Relaxed surfaces of TaGe2 (P6222)

Miller indices refer to the conventional cell with roughly a = 4.9 Å, c = 6.7 Å. A slab's termination, or an adsorbate's site, needn't be the most stable one. Unless it was free, the lattice is the bulk crystal's, which may come from another functional.

A (11-21) slab with O added as an adsorbate (Ge24OTa12), relaxed in RPBE with the first 18 atoms held:
37
Lattice="8.4948 0 0 4.0115 7.488 0 0 0 22.8131" pbc="T T F"
Ge 8.049 5.746 6.149
Ge 2.447 0.718 6.282
Ge 4.912 6.044 6.407
Ge 7.575 1.354 6.476
Ta 9.577 3.186 6.573
Ge 3.77 2.967 6.698
Ta 6.355 3.75 6.756
Ge 10.645 5.535 6.853
Ta 5.124 0.511 7.151
Ge 1.11 1.411 8.548
Ge 8.065 4.083 8.676
Ta 6.605 6.51 8.654
Ge 4.735 4.538 8.821
Ta 11.748 6.996 8.783
Ge 6.304 2.069 9.006
Ge 3.704 1.462 9.326
Ta 2.155 3.843 9.262
Ge 9.204 6.389 9.397
Ta 8.106 2.279 10.944
Ge 6.559 4.783 10.907
Ge 4.999 7.312 10.991
Ge 3.212 5.284 11.329
Ge 6.288 0.358 11.488
Ta 4.809 2.834 11.524
Ge 9.09 4.65 11.727
Ta 7.669 7.14 11.652
Ge 2.22 2.117 11.788
Ta 5.189 5.603 13.151
Ge 6.701 3.158 13.388
Ge 8.147 0.479 13.584
Ta 10.233 6.082 13.563
Ge 3.316 3.835 13.827
Ge 4.881 0.978 13.881
Ge 2.283 0.555 14.012
Ge 7.669 5.633 14.207
Ta 9.229 2.935 14.261
O 9.132 3.01 16.006

A (11-21) slab with O added as an adsorbate (Ge24OTa12), relaxed in RPBE with the first 18 atoms held:
37
Lattice="8.4948 0 0 4.0115 7.488 0 0 0 22.8131" pbc="T T F"
Ge 8.049 5.746 6.149
Ge 2.447 0.718 6.282
Ge 4.912 6.044 6.407
Ge 7.575 1.354 6.476
Ta 9.577 3.186 6.573
Ge 3.77 2.967 6.698
Ta 6.355 3.75 6.756
Ge 10.645 5.535 6.853
Ta 5.124 0.511 7.151
Ge 1.11 1.411 8.548
Ge 8.065 4.083 8.676
Ta 6.605 6.51 8.654
Ge 4.735 4.538 8.821
Ta 11.748 6.996 8.783
Ge 6.304 2.069 9.006
Ge 3.704 1.462 9.326
Ta 2.155 3.843 9.262
Ge 9.204 6.389 9.397
Ge 6.544 4.823 10.921
Ta 8.08 2.309 11.01
Ge 4.994 7.34 10.986
Ge 3.206 5.307 11.331
Ta 4.846 2.8 11.422
Ge 6.282 0.359 11.468
Ta 7.673 7.189 11.634
Ge 9.092 4.693 11.722
Ge 2.236 2.143 11.769
Ta 5.129 5.649 13.125
Ge 6.685 3.203 13.43
Ge 8.068 0.481 13.633
Ge 3.522 3.667 13.74
Ta 10.154 5.962 13.735
Ge 4.907 1.021 13.876
Ta 9.293 3.038 13.947
Ge 2.164 0.66 14.087
Ge 7.483 5.937 14.227
O 9.725 4.493 15.121
